Relaxed structures: Cmcm Gd3NbO7(100) on Fd-3m La2Zr2O7(110)

1 cell of Gd3NbO7(100) on 1 of La2Zr2O7(110), with [001] along [1-10]; the film is strained by +2.3% and +1.5% in the plane and +0.0% along its normal. The learned potential PET-MAD placed the film on the substrate, for up to three pairs of terminations. DFT then relaxed up to 6 Å on each side of the interface, with the rest of the substrate held and the rest of the film rigid, and the same atoms of each slab alone.

The interface (30 Gd, 20 La, 10 Nb, 140 O and 20 Zr atoms), relaxed in r2SCAN+rVV10:
220
Lattice="7.6252 0 0 0 10.7837 0 0 0 51.2" pbc="T T F"
O 1.7 8.136 6.694
O 5.925 8.134 6.7
La 3.809 9.623 6.923
Zr 0 9.255 7.02
O 1.493 0.008 7.247
O 6.132 0.007 7.246
O 3.814 0.68 8.568
La 1.927 6.744 8.7
La 5.697 6.744 8.695
O 3.81 8.34 8.734
O 0 2.134 8.789
O 3.813 5.228 8.778
O 0 5.549 8.847
Zr 1.81 1.202 8.863
Zr 5.815 1.199 8.863
O 0.003 8.571 8.853
O 2.254 2.711 10.239
O 5.368 2.712 10.236
O 1.597 10.747 10.386
O 6.027 10.748 10.387
Zr 3.811 4.118 10.546
La 7.624 4.053 10.541
La 3.812 9.314 10.776
Zr 0 9.361 10.766
O 2.242 5.39 11.05
O 1.597 8.108 11.028
O 6.028 8.105 11.023
O 5.381 5.387 11.055
O 3.813 0 12.585
La 1.906 1.348 12.585
La 5.719 1.348 12.585
O 0 2.696 12.585
O 3.813 3.158 12.585
O 0 5.854 12.585
Zr 1.906 6.74 12.585
Zr 5.719 6.74 12.585
O 3.813 7.626 12.585
O 0 10.322 12.585
O 2.233 5.392 14.165
O 5.392 5.392 14.165
O 1.579 8.088 14.165
O 6.046 8.088 14.165
La 0 4.044 14.492
Zr 3.813 4.044 14.492
Zr 0 9.436 14.492
La 3.813 9.436 14.492
O 1.579 0 14.818
O 6.046 0 14.818
O 2.233 2.696 14.818
O 5.392 2.696 14.818
O 3.813 0.462 16.398
Zr 1.906 1.348 16.398
Zr 5.719 1.348 16.398
O 0 2.234 16.398
O 3.813 4.93 16.398
O 0 5.392 16.398
La 1.906 6.74 16.398
La 5.719 6.74 16.398
O 3.813 8.088 16.398
O 0 8.55 16.398
O 1.579 0 17.977
O 6.046 0 17.977
O 2.233 2.696 17.977
O 5.392 2.696 17.977
La 0 4.044 18.304
Zr 3.813 4.044 18.304
Zr 0 9.436 18.304
La 3.813 9.436 18.304
O 2.233 5.392 18.631
O 5.392 5.392 18.631
O 1.579 8.088 18.631
O 6.046 8.088 18.631
O 3.813 0 20.21
La 1.906 1.348 20.21
La 5.719 1.348 20.21
O 0 2.696 20.21
O 3.813 3.158 20.21
O 0 5.854 20.21
Zr 1.906 6.74 20.21
Zr 5.719 6.74 20.21
O 3.813 7.626 20.21
O 0 10.322 20.21
O 2.203 5.331 21.733
O 1.603 8.122 21.733
O 6.014 8.122 21.741
O 5.42 5.346 21.758
La 3.823 9.401 22.059
Zr 7.614 9.446 22.112
Zr 3.811 4.053 22.207
La 0.007 3.976 22.271
O 6.04 0.018 22.45
O 1.582 0.003 22.472
O 2.221 2.693 22.573
O 5.433 2.717 22.557
La 1.964 6.684 23.819
O 3.792 5.125 23.925
La 5.627 6.635 23.906
O 7.618 8.284 23.852
O 3.806 8.134 23.965
O 3.831 0.564 24.1
Zr 1.895 1.28 24.08
Zr 5.755 1.324 24.061
O 0.018 2.057 24.167
O 0.008 5.328 24.263
O 1.435 10.438 25.41
O 6.266 10.478 25.352
Zr 0.02 8.86 25.788
La 3.947 9.617 25.764
O 5.607 2.142 26.107
O 2.008 2.198 26.133
O 1.525 7.498 26.106
O 5.924 7.781 26.105
Gd 0.135 5.353 26.567
Gd 7.616 0.941 26.802
O 5.594 4.769 27.135
O 2.15 4.801 27.517
O 0.018 3.245 27.627
Nb 5.638 3.048 27.8
O 0.006 9.557 27.816
Nb 2.012 2.954 27.89
O 3.823 9.548 27.953
O 7.588 6.693 28.248
O 3.838 2.635 28.485
Gd 1.99 7.963 28.459
Gd 5.703 7.993 28.47
O 3.877 6.898 28.612
O 1.54 1.169 28.695
O 6.134 1.2 28.673
Gd 3.796 0.342 29.541
Gd 3.708 5.037 29.647
O 5.779 3.918 29.738
O 1.791 3.748 29.861
Gd 0.053 5.274 29.987
Gd 7.623 10.733 29.964
O 2.105 9.571 30.199
O 5.476 9.6 30.269
O 1.689 6.85 30.43
O 6.132 6.93 30.564
O 7.568 1.404 31.632
O 3.854 1.472 31.627
Gd 5.701 2.946 31.804
O 3.838 4.386 31.778
Nb 1.888 8.33 31.816
Nb 5.68 8.316 31.788
O -0.001 9.075 31.8
O 3.817 7.826 31.904
Gd 1.909 2.955 32.007
O 7.568 4.221 31.969
O 1.611 6.96 33.121
O 2.197 9.745 33.115
O 5.896 7.034 33.302
O 5.526 9.687 33.284
Gd 0.041 0.097 33.514
Gd 3.751 5.817 33.52
Gd 3.85 0.43 33.752
Gd 7.564 5.499 33.756
O 1.713 1.628 33.987
O 2.086 4.286 33.974
O 6.011 1.563 34.163
O 5.421 4.357 34.155
Gd 5.695 8.377 35.229
O 3.797 2.256 35.49
Nb 5.656 2.948 35.45
Nb 1.842 2.971 35.532
O 7.611 3.671 35.494
O 0.013 6.819 35.496
O 3.8 7.007 35.494
O 7.614 9.703 35.493
O 3.821 9.891 35.491
Gd 1.883 8.337 35.751
O 1.611 1.568 36.837
O 2.197 4.353 36.83
O 5.896 1.643 37.018
O 5.526 4.295 37
Gd 3.751 0.425 37.235
Gd 0.041 5.489 37.23
Gd 7.564 0.107 37.472
Gd 3.85 5.822 37.468
O 1.713 7.02 37.702
O 2.086 9.678 37.69
O 6.011 6.955 37.879
O 5.421 9.748 37.87
Gd 5.695 2.985 38.945
O 0.013 1.427 39.212
O 3.8 1.615 39.21
O 7.614 4.311 39.209
O 3.821 4.499 39.207
O 3.797 7.648 39.206
Nb 5.656 8.34 39.166
Nb 1.842 8.363 39.248
O 7.611 9.062 39.21
Gd 1.883 2.945 39.467
O 2.356 9.629 40.584
O 5.992 7.03 40.672
O 1.628 7.053 40.7
O 5.462 9.719 40.735
Gd 3.711 5.821 40.916
Gd 7.464 0.353 41.061
Gd 3.824 0.523 41.137
O 5.849 1.986 41.086
O 2.032 4.332 41.271
O 1.694 1.658 41.391
Gd 7.606 5.457 41.394
O 5.284 4.636 42.164
Gd 5.968 8.336 42.487
Gd 1.904 8.447 42.576
O 0.136 9.595 42.553
O 3.819 2.216 42.681
O 0.021 3.507 42.831
Nb 5.878 2.72 42.924
O 3.95 7.121 42.898
Nb 1.937 3.002 42.958
O 7.555 6.917 43.012
O 3.468 10.064 43.211
O 5.971 0.965 43.548
O 2.618 4.516 43.865
Gd 4.51 5.325 44.061
Gd 3.869 0.925 44.416
O 1.898 1.826 44.401
O 5.217 3.342 44.622

The strained slab of Cmcm Gd3NbO7(100) alone (30 Gd, 10 Nb and 70 O atoms), relaxed in r2SCAN+rVV10:
110
Lattice="7.6252 0 0 0 10.7837 0 0 0 32" pbc="T T F"
O 1.387 2.659 6.833
Gd 0.077 4.955 7.013
O 5.705 4.063 7.064
Gd 0.733 0.572 7.327
O 6.446 1.384 7.579
O 2.179 4.971 7.986
O 7.356 6.65 8.256
O 3.686 9.708 8.388
Nb 5.757 2.884 8.511
O 0.116 9.571 8.512
O 3.828 2.402 8.589
Nb 2.071 3.197 8.554
O 0 3.677 8.791
O 3.935 7.042 8.878
Gd 2.067 8.25 8.927
Gd 5.674 8.262 8.877
O 1.481 1.261 9.246
Gd 3.745 0.418 10.034
O 5.49 4.203 10.074
O 5.821 1.546 10.168
Gd 7.611 5.372 10.349
O 2.03 3.92 10.401
Gd 3.682 5.55 10.434
Gd 7.518 0.053 10.523
O 1.641 6.942 10.77
O 2.134 9.608 10.765
O 5.407 9.609 10.774
O 6.098 7.03 10.894
Gd 5.651 2.89 12.032
O 0.094 1.429 12.202
O 3.715 1.502 12.184
O 7.503 4.301 12.308
O 3.885 4.394 12.333
O 3.79 7.657 12.27
Nb 5.645 8.304 12.267
Nb 1.854 8.351 12.308
O 7.589 9.044 12.27
Gd 1.904 2.962 12.521
O 1.593 6.944 13.602
O 2.179 9.729 13.596
O 5.878 7.019 13.783
O 5.508 9.671 13.765
Gd 0.023 0.081 13.995
Gd 3.733 5.801 14.001
Gd 3.833 0.414 14.233
Gd 7.547 5.483 14.237
O 1.696 1.613 14.468
O 2.068 4.27 14.455
O 5.994 1.548 14.645
O 5.404 4.341 14.636
Gd 5.677 8.361 15.71
Nb 5.639 2.932 15.931
O 3.78 2.24 15.971
Nb 1.825 2.955 16.014
O 7.593 3.655 15.975
O 7.621 6.803 15.977
O 3.782 6.991 15.975
O 7.596 9.687 15.975
O 3.804 9.875 15.973
Gd 1.865 8.321 16.232
O 1.593 1.552 17.318
O 2.179 4.337 17.312
O 5.878 1.627 17.499
O 5.508 4.279 17.481
Gd 3.733 0.41 17.717
Gd 0.023 5.473 17.711
Gd 3.833 5.806 17.949
Gd 7.547 0.091 17.953
O 1.696 7.005 18.184
O 2.068 9.662 18.171
O 5.994 6.939 18.36
O 5.404 9.733 18.352
Gd 5.677 2.969 19.426
Nb 5.639 8.324 19.647
O 7.621 1.411 19.693
O 3.782 1.599 19.691
O 7.596 4.295 19.691
O 3.804 4.483 19.688
O 3.78 7.632 19.687
Nb 1.825 8.347 19.729
O 7.593 9.047 19.691
Gd 1.865 2.929 19.948
O 2.338 9.614 21.066
O 1.61 7.037 21.181
O 5.975 7.014 21.153
O 5.444 9.703 21.216
Gd 3.694 5.805 21.397
Gd 7.446 0.337 21.542
Gd 3.806 0.507 21.618
O 5.831 1.971 21.567
O 2.014 4.316 21.752
O 1.677 1.642 21.872
Gd 7.588 5.441 21.875
O 5.266 4.62 22.645
Gd 5.951 8.32 22.968
O 0.119 9.579 23.034
Gd 1.887 8.431 23.058
O 3.801 2.2 23.162
O 0.003 3.491 23.312
Nb 5.861 2.704 23.405
Nb 1.919 2.987 23.439
O 3.932 7.105 23.379
O 7.537 6.901 23.493
O 3.451 10.049 23.692
O 5.954 0.95 24.029
O 2.601 4.5 24.346
Gd 4.492 5.309 24.543
Gd 3.852 0.909 24.898
O 1.88 1.81 24.882
O 5.199 3.326 25.103

The interface (30 Gd, 20 La, 10 Nb, 140 O and 20 Zr atoms), relaxed in r2SCAN+rVV10:
220
Lattice="7.6252 0 0 0 10.7837 0 0 0 51.2" pbc="T T F"
O 1.7 8.136 6.739
O 5.925 8.134 6.745
La 3.809 9.623 6.968
Zr 0 9.255 7.065
O 1.493 0.008 7.292
O 6.132 0.007 7.291
O 3.814 0.68 8.613
La 1.927 6.744 8.745
La 5.697 6.744 8.74
O 0 2.134 8.834
O 3.813 5.228 8.823
O 3.81 8.34 8.779
Zr 1.81 1.202 8.908
Zr 5.815 1.199 8.908
O 0 5.549 8.892
O 0.003 8.571 8.898
O 2.254 2.711 10.285
O 5.368 2.712 10.281
O 1.597 10.747 10.431
O 6.027 10.748 10.432
Zr 3.811 4.118 10.591
La 7.624 4.053 10.586
La 3.812 9.314 10.821
Zr 0 9.361 10.811
O 2.242 5.39 11.095
O 5.381 5.387 11.1
O 1.597 8.108 11.073
O 6.028 8.105 11.069
O 3.813 0 12.63
La 1.906 1.348 12.63
La 5.719 1.348 12.63
O 0 2.696 12.63
O 3.813 3.158 12.63
O 0 5.854 12.63
Zr 1.906 6.74 12.63
Zr 5.719 6.74 12.63
O 3.813 7.626 12.63
O 0 10.322 12.63
O 2.233 5.392 14.21
O 5.392 5.392 14.21
O 1.579 8.088 14.21
O 6.046 8.088 14.21
La 0 4.044 14.537
Zr 3.813 4.044 14.537
Zr 0 9.436 14.537
La 3.813 9.436 14.537
O 1.579 0 14.864
O 6.046 0 14.864
O 2.233 2.696 14.864
O 5.392 2.696 14.864
O 3.813 0.462 16.443
Zr 1.906 1.348 16.443
Zr 5.719 1.348 16.443
O 0 2.234 16.443
O 3.813 4.93 16.443
O 0 5.392 16.443
La 1.906 6.74 16.443
La 5.719 6.74 16.443
O 3.813 8.088 16.443
O 0 8.55 16.443
O 1.579 0 18.023
O 6.046 0 18.023
O 2.233 2.696 18.023
O 5.392 2.696 18.023
La 0 4.044 18.349
Zr 3.813 4.044 18.349
Zr 0 9.436 18.349
La 3.813 9.436 18.349
O 2.233 5.392 18.676
O 5.392 5.392 18.676
O 1.579 8.088 18.676
O 6.046 8.088 18.676
O 3.813 0 20.256
La 1.906 1.348 20.256
La 5.719 1.348 20.256
O 0 2.696 20.256
O 3.813 3.158 20.256
O 0 5.854 20.256
Zr 1.906 6.74 20.256
Zr 5.719 6.74 20.256
O 3.813 7.626 20.256
O 0 10.322 20.256
O 2.202 5.329 21.781
O 5.412 5.334 21.773
O 1.58 8.096 21.811
O 6.04 8.12 21.782
Zr 0.009 9.439 22.175
La 3.803 9.446 22.167
La 0.013 3.943 22.295
Zr 3.804 4.006 22.285
O 1.624 10.766 22.524
O 2.207 2.676 22.576
O 5.438 2.687 22.578
O 6.032 10.776 22.552
La 1.894 6.645 23.822
La 5.702 6.678 23.778
O 3.808 5.172 23.96
O 3.79 8.079 23.967
O 7.575 8.421 23.979
Zr 5.863 1.313 24.124
O 0.029 2.198 24.066
Zr 1.807 1.262 24.167
O 3.83 1.004 24.297
O 7.59 5.363 24.295
O 1.571 10.346 25.367
O 5.936 10.432 25.513
Zr 7.599 9.219 25.909
O 5.64 2.326 26.203
O 6.086 7.54 26.239
O 1.47 7.566 26.226
O 2.053 2.045 26.278
La 3.767 8.261 26.253
Gd 3.964 0.851 26.55
Gd 7.558 5.54 26.621
O 2.079 4.72 27.021
O 5.433 4.845 27.698
Nb 1.964 3.122 27.886
O 3.669 9.894 27.862
Nb 5.759 3.005 28.025
O 0.027 3.498 27.992
O 0.017 9.422 28.037
O 3.809 2.439 28.238
O 0.043 6.668 28.441
O 3.779 7.143 28.42
Gd 1.767 8.045 28.712
Gd 5.865 8.001 28.675
O 5.934 1.228 28.949
O 1.729 1.531 29.504
O 2.054 4.165 29.696
Gd 3.846 0.364 29.836
Gd 4.043 5.31 29.834
Gd 0.02 0.14 29.936
O 5.735 3.76 29.991
Gd 7.593 5.172 30.068
O 5.49 9.51 30.34
O 2.179 9.563 30.42
O 5.888 6.754 30.522
O 1.523 6.901 30.662
Gd 1.934 2.811 31.576
O 7.572 1.352 31.776
O 3.827 1.454 31.816
O 3.784 4.38 31.863
Nb 1.946 8.277 31.94
O 7.622 8.985 31.914
O 0.113 4.16 32.034
O 3.812 7.762 32.015
Nb 5.749 8.314 31.976
Gd 5.708 2.927 32.152
O 6.016 6.909 33.242
O 5.43 9.694 33.248
O 1.719 6.967 33.411
O 2.089 9.619 33.429
Gd 7.569 0.052 33.647
Gd 3.859 5.773 33.641
Gd 3.758 0.371 33.883
Gd 0.044 5.44 33.879
O 5.905 1.584 34.101
O 5.532 4.241 34.114
O 1.615 1.513 34.282
O 2.205 4.306 34.29
Gd 1.889 8.277 35.356
O 3.804 2.199 35.621
Nb 1.85 2.922 35.577
O 7.616 3.614 35.617
O 0.015 6.763 35.618
O 3.807 6.95 35.62
O 7.618 9.646 35.621
O 3.832 9.835 35.623
Nb 5.661 2.898 35.659
Gd 5.701 8.316 35.878
O 6.016 1.517 36.957
O 5.43 4.302 36.964
O 1.719 1.575 37.127
O 2.089 4.227 37.145
Gd 3.859 0.381 37.357
Gd 7.569 5.444 37.362
Gd 0.044 0.048 37.595
Gd 3.758 5.763 37.599
O 5.905 6.976 37.817
O 5.532 9.633 37.83
O 1.615 6.905 37.998
O 2.205 9.698 38.006
Gd 1.889 2.885 39.072
O 0.015 1.371 39.334
O 3.807 1.559 39.336
O 7.618 4.255 39.337
O 3.832 4.443 39.339
O 3.804 7.591 39.337
Nb 1.85 8.314 39.293
O 7.616 9.006 39.333
Nb 5.661 8.29 39.375
Gd 5.701 2.925 39.594
O 1.589 6.992 40.829
O 6.114 7.019 40.759
O 2.223 9.598 40.835
O 5.327 9.601 40.762
Gd 0.02 0.17 41.163
Gd 3.781 5.652 41.161
Gd 3.735 0.469 41.273
Gd 0.075 5.346 41.27
O 5.887 1.582 41.49
O 5.552 4.251 41.495
O 1.692 1.539 41.611
O 2.118 4.267 41.6
Gd 1.896 8.287 42.614
Gd 5.71 8.317 42.631
O 3.829 7.179 42.746
O 7.605 9.427 42.75
O 3.823 2.292 42.948
O 7.622 3.524 42.953
Nb 1.912 2.91 43.125
Nb 5.722 2.915 43.117
O 7.61 6.64 43.278
O 3.864 9.964 43.279
O 5.847 1.543 44.393
O 1.963 4.281 44.443
O 5.595 4.301 44.378
O 1.863 1.542 44.453
Gd 3.84 0.774 44.587
Gd 7.608 5.047 44.585

The strained slab of Cmcm Gd3NbO7(100) alone (30 Gd, 10 Nb and 70 O atoms), relaxed in r2SCAN+rVV10:
110
Lattice="7.6252 0 0 0 10.7837 0 0 0 32" pbc="T T F"
Gd 3.828 0.742 6.97
Gd 7.616 5.004 6.972
O 1.791 1.489 7.196
O 5.845 1.517 7.212
O 2.025 4.237 7.186
O 5.588 4.276 7.255
O 0.025 6.618 8.294
O 3.798 9.909 8.293
Nb 1.907 2.868 8.475
Nb 5.719 2.877 8.531
O 3.812 2.247 8.643
O 0.006 3.494 8.642
O 3.806 7.107 8.815
O 0.027 9.42 8.812
Gd 5.736 8.254 8.949
Gd 1.924 8.272 8.97
O 1.726 1.537 10.08
O 5.916 1.538 10.086
O 2.099 4.202 10.075
O 5.535 4.196 10.111
Gd 3.859 0.428 10.321
Gd 7.594 5.314 10.324
Gd 7.604 0.111 10.474
Gd 3.842 5.629 10.473
O 6.05 6.97 10.775
O 5.41 9.557 10.775
O 1.529 6.981 10.861
O 2.304 9.547 10.864
Gd 1.911 2.866 12.056
O 0.043 1.415 12.299
O 3.791 1.486 12.267
O 0.039 4.253 12.268
O 3.775 4.327 12.303
O 3.813 7.537 12.266
Nb 1.892 8.269 12.291
Nb 5.706 8.262 12.316
O 0.012 8.996 12.264
Gd 5.722 2.875 12.387
O 6.02 6.873 13.601
O 5.434 9.657 13.607
O 1.724 6.93 13.77
O 2.094 9.583 13.788
Gd 7.574 0.016 14.006
Gd 3.864 5.736 14
Gd 3.762 0.335 14.242
Gd 0.048 5.403 14.239
O 5.909 1.548 14.46
O 5.537 4.205 14.473
O 1.619 1.477 14.641
O 2.209 4.27 14.649
Gd 1.893 8.241 15.715
Nb 1.854 2.885 15.937
O 3.809 2.163 15.98
Nb 5.666 2.862 16.018
O 7.621 3.578 15.976
O 0.019 6.726 15.977
O 3.812 6.914 15.98
O 7.623 9.61 15.98
O 3.836 9.798 15.982
Gd 5.706 8.28 16.237
O 6.02 1.481 17.317
O 5.434 4.265 17.323
O 1.724 1.539 17.486
O 2.094 4.191 17.504
Gd 3.864 0.344 17.716
Gd 7.574 5.408 17.722
Gd 0.048 0.011 17.954
Gd 3.762 5.726 17.958
O 5.909 6.94 18.176
O 5.537 9.597 18.189
O 1.619 6.869 18.357
O 2.209 9.662 18.365
Gd 1.893 2.849 19.431
O 0.019 1.335 19.693
O 3.812 1.522 19.695
O 7.623 4.218 19.696
O 3.836 4.406 19.698
O 3.809 7.555 19.696
Nb 1.854 8.277 19.652
Nb 5.666 8.254 19.734
O 7.621 8.969 19.692
Gd 5.706 2.888 19.953
O 6.119 6.982 21.118
O 5.331 9.565 21.121
O 1.594 6.956 21.188
O 2.228 9.562 21.194
Gd 0.025 0.134 21.522
Gd 3.786 5.616 21.52
Gd 3.74 0.433 21.633
Gd 0.079 5.31 21.63
O 5.892 1.546 21.849
O 5.557 4.215 21.854
O 1.697 1.502 21.97
O 2.122 4.231 21.959
Gd 1.901 8.251 22.973
Gd 5.714 8.28 22.99
O 3.834 7.143 23.105
O 7.609 9.391 23.109
O 3.828 2.256 23.307
O 0.001 3.488 23.312
Nb 1.916 2.874 23.484
Nb 5.727 2.879 23.476
O 7.615 6.604 23.637
O 3.869 9.928 23.638
O 5.599 4.264 24.737
O 1.867 1.506 24.812
O 5.852 1.506 24.753
O 1.968 4.245 24.802
Gd 3.845 0.738 24.946
Gd 7.613 5.011 24.945

The interface (30 Gd, 20 La, 10 Nb, 140 O and 20 Zr atoms), relaxed in r2SCAN+rVV10:
220
Lattice="7.6252 0 0 0 10.7837 0 0 0 53.76" pbc="T T F"
O 1.7 8.136 7.081
O 5.925 8.134 7.087
La 3.809 9.623 7.309
Zr 0 9.255 7.406
O 1.493 0.008 7.633
O 6.132 0.007 7.633
O 3.814 0.68 8.954
La 1.927 6.744 9.087
La 5.697 6.744 9.081
O 3.81 8.34 9.12
Zr 1.81 1.202 9.25
Zr 5.815 1.199 9.249
O 0 2.134 9.175
O 3.813 5.228 9.164
O 0 5.549 9.233
O 0.003 8.571 9.24
O 2.254 2.711 10.626
O 5.368 2.712 10.622
O 1.597 10.747 10.772
O 6.027 10.748 10.774
Zr 3.811 4.118 10.933
La 7.624 4.053 10.927
La 3.812 9.314 11.162
Zr 0 9.361 11.153
O 2.242 5.39 11.436
O 5.381 5.387 11.441
O 1.597 8.108 11.414
O 6.028 8.105 11.41
O 3.813 0 12.972
La 1.906 1.348 12.972
La 5.719 1.348 12.972
O 0 2.696 12.972
O 3.813 3.158 12.972
O 0 5.854 12.972
Zr 1.906 6.74 12.972
Zr 5.719 6.74 12.972
O 3.813 7.626 12.972
O 0 10.322 12.972
O 2.233 5.392 14.551
O 5.392 5.392 14.551
O 1.579 8.088 14.551
O 6.046 8.088 14.551
La 0 4.044 14.878
Zr 3.813 4.044 14.878
Zr 0 9.436 14.878
La 3.813 9.436 14.878
O 1.579 0 15.205
O 6.046 0 15.205
O 2.233 2.696 15.205
O 5.392 2.696 15.205
O 3.813 0.462 16.785
Zr 1.906 1.348 16.785
Zr 5.719 1.348 16.785
O 0 2.234 16.785
O 3.813 4.93 16.785
O 0 5.392 16.785
La 1.906 6.74 16.785
La 5.719 6.74 16.785
O 3.813 8.088 16.785
O 0 8.55 16.785
O 1.579 0 18.364
O 6.046 0 18.364
O 2.233 2.696 18.364
O 5.392 2.696 18.364
La 0 4.044 18.691
Zr 3.813 4.044 18.691
Zr 0 9.436 18.691
La 3.813 9.436 18.691
O 2.233 5.392 19.018
O 5.392 5.392 19.018
O 1.579 8.088 19.018
O 6.046 8.088 19.018
O 3.813 0 20.597
La 1.906 1.348 20.597
La 5.719 1.348 20.597
O 0 2.696 20.597
O 3.813 3.158 20.597
O 0 5.854 20.597
Zr 1.906 6.74 20.597
Zr 5.719 6.74 20.597
O 3.813 7.626 20.597
O 0 10.322 20.597
O 2.217 5.386 22.138
O 5.376 5.371 22.114
O 1.587 8.099 22.151
O 6.042 8.101 22.176
La 3.824 9.318 22.43
Zr 0.005 9.369 22.471
Zr 3.8 4.117 22.63
La 7.61 4.064 22.627
O 1.638 10.754 22.797
O 2.234 2.709 22.918
O 5.396 2.719 22.949
O 6.011 10.747 22.855
Zr 1.836 1.21 24.327
Zr 5.812 1.266 24.318
O 7.6 5.531 24.347
La 1.905 6.745 24.311
O 3.789 5.23 24.358
O 3.761 8.306 24.448
O 0.056 8.618 24.366
O 0.016 2.139 24.472
La 5.676 6.764 24.504
O 3.834 0.826 24.709
O 1.52 10.649 25.833
O 6.114 0.214 26.141
Zr 0.049 9.206 26.328
O 5.909 8.225 26.381
La 3.82 9.682 26.387
O 1.622 7.865 26.584
O 3.816 4.884 27.914
Gd 2.782 6.676 28.12
Gd 6.088 0.895 28.283
O 0.06 10.026 28.371
O 4.016 0.244 28.51
O 4.073 8.408 28.661
O 6.042 2.594 29.665
Gd 4.184 4.008 29.795
O 1.668 6.074 29.82
Nb 3.995 9.734 30.009
O 2.052 9.229 30.2
O 5.902 10.373 30.203
O 2.112 3.153 30.251
O 5.822 5.399 30.34
Nb 0.226 9.722 30.274
Gd 0.209 4.381 30.364
O 7.455 8.257 31.331
O 0.428 0.387 31.417
O 3.755 0.313 31.51
O 4.175 8.405 31.506
Gd 2.01 7.214 31.705
Gd 5.907 1.463 31.756
Gd 2.137 1.892 32.009
Gd 5.764 6.78 31.997
O 7.508 3.039 32.251
O 0.421 5.654 32.289
O 4.335 3.005 32.361
O 3.576 5.709 32.423
Gd 3.947 9.741 33.493
O 5.863 0.332 33.708
O 2.06 3.614 33.746
Nb 3.955 4.349 33.711
O 5.864 8.271 33.748
O 2.035 8.365 33.702
O 2.066 0.406 33.757
Nb 0.148 4.341 33.783
O 5.857 5.051 33.75
Gd 0.145 9.731 34.028
O 7.481 2.949 35.083
O 0.441 5.733 35.077
O 3.77 5.676 35.246
O 4.14 3.023 35.264
Gd 1.995 1.806 35.481
Gd 5.91 6.87 35.476
Gd 5.809 1.488 35.718
Gd 2.095 7.203 35.714
O 0.331 0.275 35.936
O 7.583 8.401 35.949
O 3.666 0.345 36.117
O 4.256 8.336 36.125
Gd 3.94 4.365 37.191
Nb 3.901 9.721 37.412
O 5.883 2.808 37.458
O 2.044 2.996 37.456
O 5.859 5.692 37.455
O 2.066 5.88 37.453
O 2.042 9.028 37.452
Nb 0.087 9.744 37.494
O 5.855 10.443 37.456
Gd 0.127 4.326 37.713
O 0.441 0.341 38.792
O 7.481 8.341 38.799
O 3.77 0.284 38.962
O 4.14 8.415 38.98
Gd 5.91 1.478 39.192
Gd 1.995 7.198 39.197
Gd 2.095 1.811 39.43
Gd 5.809 6.88 39.434
O 7.583 3.009 39.664
O 0.331 5.667 39.652
O 4.256 2.944 39.841
O 3.666 5.737 39.833
Gd 3.94 9.757 40.907
Nb 3.901 4.329 41.128
O 5.859 0.3 41.171
O 2.066 0.488 41.169
O 2.042 3.637 41.168
Nb 0.087 4.352 41.21
O 5.855 5.051 41.172
O 5.883 8.2 41.174
O 2.044 8.388 41.172
Gd 0.127 9.718 41.429
O 0.529 5.704 42.548
O 4.303 3.01 42.6
O 7.408 3.017 42.562
O 3.701 5.641 42.682
Gd 1.926 1.836 42.948
Gd 5.959 6.813 42.903
Gd 2.104 7.229 43.106
O 0.246 0.291 43.223
Gd 5.822 1.439 43.162
O 7.566 8.412 43.348
O 4.286 8.301 43.491
O 3.636 0.405 43.646
O 2.12 3.353 44.461
Gd 4.143 4.217 44.455
O 5.963 5.49 44.597
O 2.068 9.053 44.628
Nb 4.052 9.679 44.705
Gd 0.392 4.621 44.907
Nb 0.136 9.789 44.86
O 5.862 10.393 44.882
O 5.607 2.567 45.078
O 2.026 6.218 45.194
O 0.695 0.508 45.851
O 0.077 8.595 46.325
Gd 2.049 7.866 46.47
O 3.828 9.141 46.489
Gd 6.868 1.902 46.597
O 0.107 3.675 46.804
